Relaxed structures from a DFT study of these cases:
- an O vacancy near the interface of amorphous HfO2 on amorphous InGaZn4O7
- an O vacancy with added 2 F near the interface of amorphous HfO2 on amorphous InGaZn4O7

They can include metastable forms and reference structures, such as a clean host or a free molecule. Learned potentials proposed many of the starting structures, and made any amorphous part.

A periodic cell (F2Ga11Hf40In11O156Zn44), relaxed in r2SCAN:
264
Lattice="11 0 0 0 11 0 0 0 26.5684" pbc="T T T"
O 4.364 8.625 0.172
O 10.948 7.116 0.555
O 2.939 6.485 0.673
In 1.458 2.508 0.836
O 6.764 8.967 0.914
O 9.71 9.496 0.864
Zn 7.331 7.108 1.112
Zn 0.16 10.774 1.052
O 6.172 5.546 1.323
Zn 5.915 1.78 1.401
O 1.296 4.47 1.477
Zn 2.838 8.36 1.475
O 5.153 10.975 1.541
O 1.833 9.947 1.572
In 7.985 10.507 1.582
O 10.86 1.564 2.022
Zn 4.423 6.019 1.963
Zn 3.315 0.052 2.166
Zn 10.175 7.932 2.172
O 7.802 1.426 2.338
O 2.626 1.858 2.463
Zn 5.53 9.138 2.501
O 5.424 3.216 2.579
O 8.912 4.115 2.657
Zn 6.936 4.355 2.681
Ga 9.305 2.349 2.772
O 8.434 7.25 2.774
O 4.245 7.792 2.888
Zn 1.488 5.167 3.217
O 3.467 5.405 3.609
O 0.129 6.499 3.645
O 7.052 9.942 3.575
Zn 0.995 1.833 3.706
In 3.75 3.201 3.719
O 10.266 9.165 3.9
O 4.004 10.577 4.018
In 9.065 5.697 4.098
Zn 5.806 0.24 4.359
O 1.736 3.513 4.439
Zn 8.216 8.668 4.423
O 9.973 1.869 4.511
O 7.114 4.87 4.61
Ga 3.637 7.034 4.601
O 2.204 8.341 4.575
Zn 10.156 10.931 4.706
Ga 0.416 7.951 4.754
O 5.045 2.051 5.022
O 1.283 0.286 5.079
Ga 2.749 10.02 5.162
Zn 6.386 3.349 5.447
O 8.29 7.189 5.653
O 5.062 7.364 5.721
O 10.068 4.949 5.842
Zn 1.065 4.678 5.905
Zn 9.579 3.058 6.091
Zn 6.55 6.13 6.075
O 8.926 10.39 6.106
O 2.396 6.084 6.254
O 6.03 10.834 6.373
Ga 1.207 1.339 6.627
O 0.112 7.932 6.564
O 7.787 2.412 6.721
Zn 5.388 8.976 6.732
Zn 4.696 1.291 6.753
Ga 7.71 0.495 6.919
O 0.475 2.978 6.912
O 5.379 4.489 6.856
O 3.307 9.478 6.879
In 9.489 6.565 7.292
O 2.877 1.122 7.387
Zn 3.742 5.293 7.439
Zn 10.215 9.552 7.365
Zn 2.027 7.662 7.524
O 0.161 0.262 7.705
O 7.658 5.518 7.952
O 6.381 8.344 8.339
In 6.614 3.642 8.392
O 5.264 2.003 8.491
Ga 2.682 10.448 8.457
O 7.741 0.256 8.733
Zn 0.685 3.869 8.695
O 10.716 5.551 8.685
O 2.642 4.139 8.846
O 3.548 6.898 8.812
O 9.44 8.359 8.751
O 1.509 9.052 8.856
Zn 3.35 2.351 9.186
Ga 0.271 0.907 9.436
Zn 4.671 8.36 9.452
Zn 5.79 0.515 9.585
In 6.751 6.456 9.575
O 4.228 10.249 9.573
O 2.076 0.772 9.821
O 10.707 2.585 9.781
In 7.75 9.324 9.796
O 5.382 4.877 9.994
In 10.991 8.912 10.316
Zn 8.286 1.341 10.388
O 7.399 3.116 10.384
In 3.346 5.508 10.395
Ga 10.259 5.904 10.394
O 10.146 10.847 10.371
O 8.437 6.108 10.857
O 6.09 7.98 10.854
O 4.087 2.107 11.03
O 0.555 7.05 11.076
O 6.931 10.954 11.074
Zn 5.608 3.336 11.338
O 8.981 8.841 11.493
In 3.384 10.995 11.505
Zn 8.425 4.265 11.635
Zn 10.779 2.632 11.734
O 10.43 4.554 11.685
O 1.618 9.807 11.882
O 2.327 4.598 12.006
O 3.76 6.883 12.061
O 9.096 1.587 12.217
Zn 2.179 8.019 12.174
Zn 9.457 10.616 12.237
Zn 2.742 2.662 12.373
Zn 8.347 7.365 12.545
Ga 5.221 7.921 12.587
O 4.737 9.711 12.56
Zn 0.686 5.614 12.757
Zn 6.407 10.733 12.926
O 0.999 1.884 12.979
O 5.192 4.018 13.123
O 3.7 0.905 13.448
O 6.607 6.992 13.421
Zn 3.541 5.113 13.544
O 8.233 4.065 13.567
Zn 1.088 10.809 13.648
O 6.499 1.598 13.68
O 1.448 7.122 13.719
Ga 8.236 2.212 13.774
O 10.246 9.915 13.845
O 9.6 6.621 13.869
Zn 6.511 5.054 13.995
O 3.008 3.211 14.339
Zn 10.799 8.085 14.342
O 7.195 9.569 14.295
F 0.041 4.341 14.531
Zn 4.097 10.237 14.578
Hf 4.819 2.223 14.66
O 4.587 8.188 14.697
O 2.221 9.609 14.802
O 9.196 1.347 15.041
Hf 1.23 2.607 15.017
Hf 9.24 5.29 15.368
O 3.18 5.736 15.352
Hf 2.615 7.677 15.407
Hf 8.795 10.277 15.376
O 1.225 0.759 15.463
Hf 6.537 7.842 15.549
O 7.305 5.883 15.633
O 4.816 0.671 15.995
O 5.204 3.764 15.995
O 0.692 7.765 16.147
O 8.515 8.289 16.137
O 8.242 3.733 16.222
F 10.715 2.702 16.426
O 10.384 9.922 16.542
O 7.615 0.388 16.646
O 2.053 3.319 16.795
Hf 1.407 10.247 16.874
O 5.354 6.528 16.998
O 5.915 9.072 17.041
Hf 3.498 4.707 17.078
O 9.826 5.957 17.134
O 2.959 8.786 17.142
Hf 8.793 2.037 17.189
Hf 6.651 4.661 17.413
Hf 10.178 7.986 17.485
Hf 5.859 0.059 17.692
O 1.9 0.734 18.047
Hf 4.481 7.905 18.197
O 10.129 0.957 18.286
O 2.983 6.252 18.31
O 7.315 2.839 18.362
Hf 0.883 2.378 18.469
O 10.148 3.505 18.537
O 4.919 4.244 18.494
O 0.474 9.306 18.595
O 7.648 5.84 18.744
O 8.823 8.67 18.94
O 4.693 9.885 18.954
O 7.407 0.241 19.113
O 5.061 1.504 19.199
O 2.259 3.826 19.268
Hf 9.51 5.191 19.312
O 0.213 6.792 19.297
Hf 9.294 10.642 19.594
O 5.625 7.444 19.847
Hf 4.142 3.235 20.086
Hf 1.802 5.683 20.116
Hf 7.643 7.764 20.323
Hf 7.17 2.022 20.367
Hf 1.067 8.811 20.4
O 0.638 2.009 20.487
O 8.506 3.779 20.632
O 2.717 7.58 20.628
O 2.368 10.346 20.555
Hf 4.335 10.981 20.552
O 8.975 1.212 20.822
O 10.906 4.734 20.852
O 8.927 6.482 21.01
O 10.832 10.353 21.042
O 5.824 3.417 21.134
O 3.32 1.68 21.191
O 3.557 5.028 21.197
O 8.306 9.556 21.309
O 6.111 0.539 21.46
Hf 10.036 2.805 21.531
Hf 4.668 7.372 21.683
Hf 1.557 0.752 21.831
O 4.669 9.449 21.888
O 10.937 7.985 22.072
O 6.673 8.013 22.189
O 1.403 5.953 22.345
Hf 10.171 5.915 22.539
O 7.723 2.441 22.731
O 5.729 5.894 22.661
Hf 6.526 10.068 22.756
O 10.815 1.182 22.928
O 1.709 3.264 22.939
Hf 9.857 9.852 22.854
Hf 6.544 4.064 22.977
O 1.609 9.73 22.986
O 10.263 3.925 23.242
Hf 2.941 4.683 23.151
O 3.556 7.305 23.377
O 8.248 5.474 23.48
Hf 1.525 7.72 23.467
O 4.614 3.491 23.649
O 8.254 10.845 23.608
O 2.347 1.004 23.776
O 8.841 8.223 23.773
Hf 7.077 7.078 24.103
O 5.689 0.565 24.253
Hf 0.504 2.481 24.477
O 10.957 6.714 24.499
O 6.009 8.878 24.537
Hf 7.737 1.507 24.663
O 10.761 9.67 24.734
Hf 4.037 1.893 24.856
Zn 9.112 4.132 24.95
O 2.46 5.681 24.876
O 7.169 3.582 25.004
Hf 1.818 10.443 24.984
O 9.526 2.078 25.128
O 5.577 6.122 25.276
O 2.134 8.431 25.288
Hf 3.897 7.181 25.485
O 2.368 2.922 25.571
Hf 9.837 8.094 25.651
O 3.625 0.035 25.785
O 10.961 4.105 25.764
O 8.172 7.01 25.918
O 0.802 0.874 26.053
Hf 5.524 10.189 26.084
Zn 5.882 4.402 26.272
O 7.23 0.418 26.355
O 5.073 2.608 26.386
Hf 1.086 5.639 26.411

A periodic cell (F2Ga11Hf40In11O156Zn44), relaxed in r2SCAN:
264
Lattice="11 0 0 0 11 0 0 0 26.5684" pbc="T T T"
O 4.378 8.604 0.128
O 10.946 7.109 0.552
O 2.942 6.466 0.652
In 1.479 2.503 0.848
O 6.764 8.963 0.916
O 9.711 9.488 0.882
Zn 7.335 7.105 1.115
Zn 0.151 10.777 1.056
O 6.171 5.545 1.323
Zn 5.899 1.786 1.43
Zn 2.853 8.359 1.443
O 1.284 4.468 1.471
O 1.851 9.953 1.505
O 5.163 10.971 1.53
In 7.985 10.505 1.586
O 10.862 1.567 2.028
Zn 4.42 6.018 1.964
Zn 3.32 0.048 2.161
Zn 10.171 7.924 2.178
O 7.802 1.435 2.32
O 2.631 1.854 2.479
Zn 5.534 9.137 2.51
O 5.414 3.23 2.595
O 8.907 4.122 2.675
Zn 6.932 4.364 2.696
Ga 9.303 2.356 2.775
O 8.427 7.253 2.782
O 4.232 7.8 2.872
Zn 1.473 5.173 3.213
O 3.453 5.417 3.607
O 7.046 9.951 3.581
Zn 0.988 1.84 3.719
In 3.741 3.212 3.739
O 0.122 6.513 3.652
O 10.26 9.175 3.913
O 3.993 10.583 4.018
In 9.056 5.708 4.117
Zn 5.794 0.24 4.379
O 1.724 3.526 4.441
Zn 8.214 8.684 4.44
O 9.965 1.881 4.517
O 7.103 4.885 4.622
Ga 3.621 7.046 4.603
O 2.195 8.358 4.575
Zn 10.146 10.942 4.721
Ga 0.409 7.962 4.77
O 5.037 2.063 5.036
O 1.271 0.299 5.096
Ga 2.741 10.034 5.175
Zn 6.377 3.364 5.467
O 8.289 7.203 5.667
O 5.057 7.385 5.707
Zn 1.062 4.695 5.915
O 10.063 4.965 5.86
Zn 9.573 3.073 6.104
Zn 6.541 6.15 6.089
O 8.911 10.401 6.115
O 2.392 6.104 6.255
O 6.017 10.845 6.382
Ga 1.191 1.355 6.646
O 0.106 7.952 6.581
O 7.779 2.426 6.73
Zn 5.37 8.984 6.749
Zn 4.689 1.307 6.77
Ga 7.697 0.506 6.936
O 0.473 3.002 6.931
O 5.366 4.511 6.87
O 3.289 9.489 6.894
In 9.483 6.584 7.318
O 2.867 1.133 7.388
Zn 10.207 9.578 7.382
Zn 3.733 5.326 7.461
Zn 2.02 7.692 7.544
O 0.12 0.307 7.726
O 7.647 5.54 7.959
O 6.361 8.359 8.348
In 6.602 3.664 8.407
O 5.245 2.029 8.504
Ga 2.673 10.475 8.476
O 7.713 0.275 8.748
Zn 0.675 3.896 8.718
O 10.704 5.575 8.72
O 3.534 6.929 8.816
O 9.42 8.397 8.767
O 2.632 4.177 8.877
O 1.482 9.093 8.874
Zn 3.338 2.385 9.196
Ga 0.251 0.951 9.46
Zn 4.66 8.386 9.482
Zn 5.783 0.547 9.608
In 6.75 6.491 9.584
O 4.214 10.28 9.593
O 2.062 0.817 9.818
O 10.704 2.631 9.835
In 7.734 9.358 9.824
O 5.381 4.916 10.014
In 10.953 8.957 10.334
Zn 8.297 1.363 10.436
O 7.388 3.124 10.385
In 3.338 5.547 10.424
Ga 10.277 5.921 10.443
O 10.105 10.905 10.393
O 8.441 6.135 10.859
O 6.124 8.04 10.867
O 4.07 2.155 11.043
O 6.933 0.003 11.101
O 0.549 7.101 11.093
Zn 5.604 3.375 11.358
In 3.35 0.062 11.523
O 8.982 8.876 11.525
Zn 8.416 4.287 11.619
Zn 10.773 2.664 11.801
O 10.438 4.596 11.764
O 1.583 9.902 11.907
O 3.757 7.006 11.974
O 2.322 4.682 12.073
Zn 2.182 8.113 12.091
O 9.099 1.621 12.302
Zn 9.442 10.649 12.278
Zn 2.749 2.732 12.402
Zn 8.316 7.379 12.548
Ga 5.205 8.007 12.587
O 4.727 9.797 12.563
Zn 0.672 5.717 12.858
O 1.045 1.896 13.002
Zn 6.405 10.801 12.954
O 5.115 4.038 13.136
O 6.559 7.037 13.428
O 3.697 0.98 13.468
O 8.07 4.117 13.502
Zn 3.497 5.139 13.632
O 1.478 7.324 13.69
Zn 1.049 10.951 13.712
O 6.513 1.637 13.751
O 9.613 6.627 13.837
Ga 8.26 2.286 13.862
O 10.239 9.986 13.901
Zn 6.439 5.101 13.992
Zn 10.764 8.135 14.324
O 7.177 9.579 14.283
O 2.957 3.26 14.403
F 10.198 3.373 14.483
Zn 4.097 10.31 14.606
Hf 4.805 2.258 14.671
O 4.541 8.274 14.68
F 0.601 5.047 14.918
O 2.179 9.848 14.929
Hf 1.136 2.816 15.027
O 9.112 1.342 15.19
Hf 9.306 5.207 15.278
O 3.202 5.85 15.413
Hf 2.599 7.781 15.377
Hf 8.745 10.276 15.41
Hf 6.539 7.836 15.542
O 7.337 5.885 15.594
O 0.943 1.016 15.673
O 4.782 0.722 16.026
O 5.135 3.814 15.996
O 0.667 7.899 16.122
O 8.472 8.298 16.147
O 8.182 3.711 16.185
O 10.292 9.959 16.645
O 7.543 0.325 16.683
O 1.871 3.388 16.838
Hf 1.322 10.304 16.88
O 9.792 5.972 17.044
O 5.4 6.55 16.999
O 5.857 9.086 17.018
Hf 3.429 4.711 17.093
Hf 8.715 2.022 17.197
O 2.929 8.796 17.158
Hf 6.628 4.69 17.35
Hf 10.165 7.96 17.476
Hf 5.815 0.057 17.695
O 10.241 3.483 18.003
O 1.952 0.713 18.109
Hf 4.476 7.925 18.178
O 10.122 0.998 18.317
O 7.23 2.81 18.304
O 2.985 6.247 18.338
Hf 0.897 2.312 18.516
O 4.889 4.257 18.474
O 0.478 9.271 18.623
O 7.697 5.795 18.712
O 8.811 8.638 18.939
O 4.696 9.869 18.998
O 7.41 0.235 19.114
Hf 9.574 5.093 19.148
O 5.07 1.494 19.227
O 0.181 6.68 19.188
O 2.277 3.8 19.271
Hf 9.289 10.603 19.592
O 5.623 7.402 19.829
Hf 4.169 3.247 20.079
Hf 1.79 5.663 20.092
Hf 7.18 1.986 20.33
O 8.638 3.609 20.349
Hf 7.657 7.675 20.289
Hf 1.1 8.853 20.427
O 0.59 2.003 20.512
O 2.388 10.367 20.613
Hf 4.356 10.989 20.586
O 2.694 7.562 20.658
O 10.91 4.656 20.755
O 8.945 1.113 20.88
O 8.941 6.371 20.94
O 10.838 10.361 21.042
O 5.879 3.427 21.11
O 3.329 1.701 21.195
O 3.553 5.005 21.206
O 8.318 9.502 21.302
O 6.13 0.54 21.491
Hf 9.973 2.744 21.578
Hf 4.675 7.347 21.669
Hf 1.569 0.788 21.863
O 4.706 9.423 21.884
O 10.938 7.957 22.037
O 6.695 7.954 22.161
O 1.375 5.901 22.32
Hf 10.181 5.888 22.474
O 7.842 2.545 22.679
O 5.72 5.869 22.663
Hf 6.59 10.009 22.712
O 1.688 3.182 22.922
Hf 9.888 9.863 22.859
O 10.816 1.143 22.971
Hf 6.505 4.055 22.987
O 1.551 9.709 22.995
Hf 2.902 4.624 23.136
O 10.274 3.934 23.22
O 3.558 7.298 23.366
Hf 1.525 7.685 23.446
O 8.251 5.473 23.456
O 4.588 3.46 23.633
O 8.27 10.876 23.565
O 2.386 0.957 23.786
O 8.83 8.252 23.78
Hf 7.092 7.067 24.104
O 5.702 0.597 24.268
Hf 0.488 2.47 24.509
O 10.947 6.719 24.476
O 6.054 8.891 24.506
Hf 7.735 1.492 24.658
O 2.439 5.663 24.842
O 10.744 9.69 24.766
Hf 4.048 1.865 24.871
Zn 9.098 4.144 24.91
O 7.144 3.559 24.986
Hf 1.814 10.419 25
O 9.514 2.093 25.136
O 5.584 6.109 25.267
O 2.122 8.403 25.272
Hf 3.891 7.15 25.466
O 2.358 2.92 25.563
Hf 9.839 8.091 25.646
O 10.946 4.114 25.746
O 3.635 0.015 25.795
O 8.176 6.995 25.917
O 0.804 0.878 26.055
Hf 5.542 10.177 26.071
O 7.269 0.389 26.331
Zn 5.882 4.394 26.282
O 5.06 2.609 26.409
Hf 1.079 5.634 26.401

A periodic cell (F2Ga11Hf40In11O156Zn44), relaxed in r2SCAN:
264
Lattice="11 0 0 0 11 0 0 0 26.5684" pbc="T T T"
O 4.372 8.599 0.145
O 10.945 7.11 0.558
O 2.936 6.467 0.663
In 1.48 2.51 0.834
O 6.758 8.954 0.925
O 9.708 9.487 0.883
Zn 7.331 7.098 1.114
Zn 0.146 10.779 1.051
O 6.168 5.537 1.321
Zn 5.906 1.771 1.423
O 1.293 4.466 1.473
Zn 2.847 8.352 1.461
O 1.844 9.947 1.498
O 5.16 10.962 1.533
In 7.979 10.495 1.592
O 10.864 1.568 2.016
Zn 4.422 6.013 1.966
Zn 3.315 0.043 2.147
Zn 10.17 7.927 2.179
O 7.804 1.427 2.317
O 2.633 1.85 2.46
Zn 5.524 9.131 2.516
O 5.42 3.213 2.59
O 8.905 4.117 2.654
Zn 6.93 4.352 2.687
Ga 9.304 2.352 2.76
O 8.426 7.249 2.776
O 4.229 7.788 2.882
Zn 1.482 5.167 3.214
O 3.462 5.398 3.599
O 0.123 6.503 3.648
O 7.04 9.946 3.583
Zn 0.991 1.83 3.699
In 3.745 3.196 3.728
O 10.257 9.166 3.91
O 3.987 10.578 4.007
In 9.055 5.698 4.097
Zn 5.784 0.221 4.392
O 1.728 3.507 4.43
Zn 8.206 8.678 4.432
O 9.961 1.873 4.503
O 7.105 4.874 4.613
Ga 3.609 7.024 4.608
O 2.193 8.354 4.562
Zn 10.143 10.938 4.703
Ga 0.411 7.953 4.763
O 5.039 2.05 5.033
O 1.272 0.292 5.073
Ga 2.739 10.027 5.163
Zn 6.382 3.351 5.458
O 8.281 7.195 5.652
O 5.043 7.368 5.717
O 10.055 4.947 5.838
Zn 1.052 4.677 5.892
Zn 9.566 3.055 6.09
Zn 6.533 6.14 6.071
O 8.897 10.4 6.093
O 2.382 6.092 6.198
O 5.996 10.825 6.396
Ga 1.202 1.341 6.624
O 0.112 7.949 6.576
O 7.773 2.415 6.726
Zn 4.692 1.312 6.774
Zn 5.321 8.951 6.811
Ga 7.679 0.496 6.919
O 0.467 2.981 6.907
O 5.367 4.487 6.86
O 3.269 9.483 6.889
In 9.476 6.569 7.283
Zn 10.181 9.566 7.346
O 2.872 1.126 7.381
Zn 3.74 5.337 7.401
Zn 2.031 7.693 7.526
O 0.15 0.263 7.697
O 7.641 5.539 7.955
In 6.596 3.671 8.415
O 6.297 8.355 8.405
O 5.244 2.027 8.52
Ga 2.682 10.469 8.48
O 7.712 0.264 8.731
Zn 0.666 3.885 8.686
O 10.719 5.579 8.664
O 3.547 6.905 8.709
O 9.398 8.381 8.737
O 2.617 4.17 8.865
O 1.516 9.074 8.904
Zn 3.335 2.389 9.196
Ga 0.26 0.929 9.422
Zn 5.781 0.515 9.583
In 6.751 6.513 9.576
O 4.21 10.27 9.621
Zn 4.591 8.337 9.661
O 2.067 0.829 9.808
O 10.671 2.602 9.763
In 7.728 9.355 9.83
O 5.392 4.932 10.03
In 10.926 8.941 10.275
Zn 8.292 1.358 10.385
O 7.387 3.134 10.403
In 3.35 5.576 10.354
Ga 10.264 5.939 10.372
O 10.11 10.889 10.352
O 8.45 6.12 10.846
O 6.262 8.062 10.929
O 0.554 7.097 11.045
O 6.936 0.007 11.085
O 4.049 2.192 11.063
Zn 5.593 3.389 11.371
In 3.367 0.089 11.533
O 3.778 7.364 11.524
O 9.027 8.866 11.505
Zn 8.476 4.278 11.597
O 10.5 4.591 11.64
Zn 10.765 2.657 11.714
O 1.57 9.993 11.942
O 2.514 4.767 12.107
Zn 2.139 8.19 12.059
O 9.107 1.595 12.225
Zn 9.509 10.635 12.256
Zn 2.726 2.753 12.413
Zn 8.317 7.388 12.528
Ga 5.207 8.023 12.583
O 4.75 9.83 12.603
Zn 0.797 5.703 12.677
Zn 6.446 10.779 12.937
O 0.983 1.978 12.997
O 5.208 4.038 13.202
O 6.56 7.011 13.404
O 3.656 0.991 13.486
O 8.296 4.059 13.53
O 1.528 7.279 13.632
O 6.487 1.629 13.705
Zn 1.059 10.897 13.724
Ga 8.229 2.21 13.77
Zn 3.561 5.025 13.799
O 9.541 6.627 13.89
O 10.244 9.931 13.888
Zn 6.578 5.087 13.961
Zn 10.771 8.067 14.292
O 7.195 9.574 14.295
O 2.963 3.227 14.417
F 0.345 4.671 14.365
O 4.535 8.162 14.6
Zn 4.095 10.289 14.579
Hf 4.805 2.241 14.699
O 2.213 9.769 14.92
Hf 1.132 2.716 15.024
O 9.16 1.328 15.051
Hf 9.271 5.184 15.317
Hf 2.59 7.731 15.369
Hf 8.783 10.268 15.412
O 3.082 5.774 15.5
Hf 6.552 7.841 15.524
O 1.001 0.891 15.583
O 7.331 5.903 15.597
F 10.317 3.303 15.865
O 4.814 0.682 16.004
O 7.985 3.717 16.148
O 5.039 3.777 16.071
O 0.658 7.769 16.083
O 8.47 8.303 16.177
O 10.35 9.901 16.604
O 7.623 0.394 16.685
O 1.833 3.336 16.84
Hf 1.369 10.273 16.891
O 5.393 6.555 16.989
O 5.86 9.096 16.986
Hf 8.782 2.112 17.123
O 9.787 5.929 17.073
O 2.933 8.755 17.142
Hf 3.37 4.658 17.198
Hf 6.585 4.706 17.377
Hf 10.178 7.935 17.471
Hf 5.86 0.055 17.693
O 1.939 0.717 18.094
O 10.137 0.975 18.24
Hf 4.483 7.916 18.173
O 7.303 2.796 18.333
O 10.178 3.476 18.3
O 2.996 6.257 18.406
O 4.893 4.262 18.534
Hf 0.874 2.313 18.555
O 0.522 9.232 18.591
O 7.66 5.815 18.733
O 8.849 8.636 18.949
O 4.686 9.878 18.96
O 7.38 0.169 19.139
O 5.078 1.499 19.218
O 2.287 3.821 19.243
O 0.181 6.685 19.233
Hf 9.523 5.125 19.25
Hf 9.284 10.623 19.563
O 5.616 7.431 19.839
Hf 4.165 3.236 20.121
Hf 1.778 5.667 20.14
Hf 7.171 1.991 20.316
Hf 7.653 7.718 20.306
Hf 1.083 8.839 20.424
O 0.594 2.006 20.534
O 8.547 3.699 20.51
O 2.378 10.354 20.602
Hf 4.349 10.976 20.566
O 2.667 7.554 20.727
O 8.958 1.163 20.813
O 10.887 4.672 20.828
O 8.925 6.421 20.988
O 10.823 10.352 21.024
O 5.865 3.396 21.143
O 3.319 1.68 21.192
O 3.54 4.98 21.237
O 8.314 9.525 21.304
O 6.116 0.542 21.483
Hf 9.962 2.769 21.595
Hf 4.679 7.345 21.684
Hf 1.561 0.768 21.872
O 4.692 9.427 21.879
O 10.942 7.948 22.047
O 6.687 7.978 22.177
O 1.378 5.884 22.359
Hf 10.165 5.898 22.527
O 7.839 2.498 22.726
O 5.747 5.866 22.653
Hf 6.567 10.034 22.726
O 1.68 3.162 22.917
Hf 9.886 9.845 22.856
O 10.802 1.134 22.97
Hf 6.533 4.044 22.995
O 1.536 9.711 22.993
Hf 2.895 4.597 23.167
O 10.268 3.923 23.264
O 3.576 7.298 23.383
Hf 1.543 7.682 23.439
O 8.252 5.458 23.487
O 4.602 3.458 23.643
O 8.27 10.849 23.584
O 2.389 0.943 23.785
O 8.852 8.215 23.767
Hf 7.088 7.067 24.103
O 5.705 0.578 24.262
Hf 0.482 2.459 24.511
O 10.963 6.714 24.492
O 6.049 8.882 24.52
Hf 7.746 1.48 24.669
O 10.739 9.689 24.772
Hf 4.054 1.854 24.867
O 2.45 5.658 24.861
O 7.152 3.549 25.008
Zn 9.1 4.126 24.954
Hf 1.813 10.412 25.004
O 9.52 2.072 25.167
O 5.585 6.102 25.267
O 2.127 8.4 25.268
O 2.364 2.918 25.542
Hf 3.896 7.146 25.479
Hf 9.842 8.088 25.65
O 3.635 0.009 25.796
O 10.955 4.1 25.771
O 8.174 7.005 25.919
O 0.812 0.876 26.056
Hf 5.538 10.166 26.082
O 7.255 0.381 26.343
Zn 5.876 4.384 26.283
O 5.056 2.597 26.408
Hf 1.081 5.637 26.407
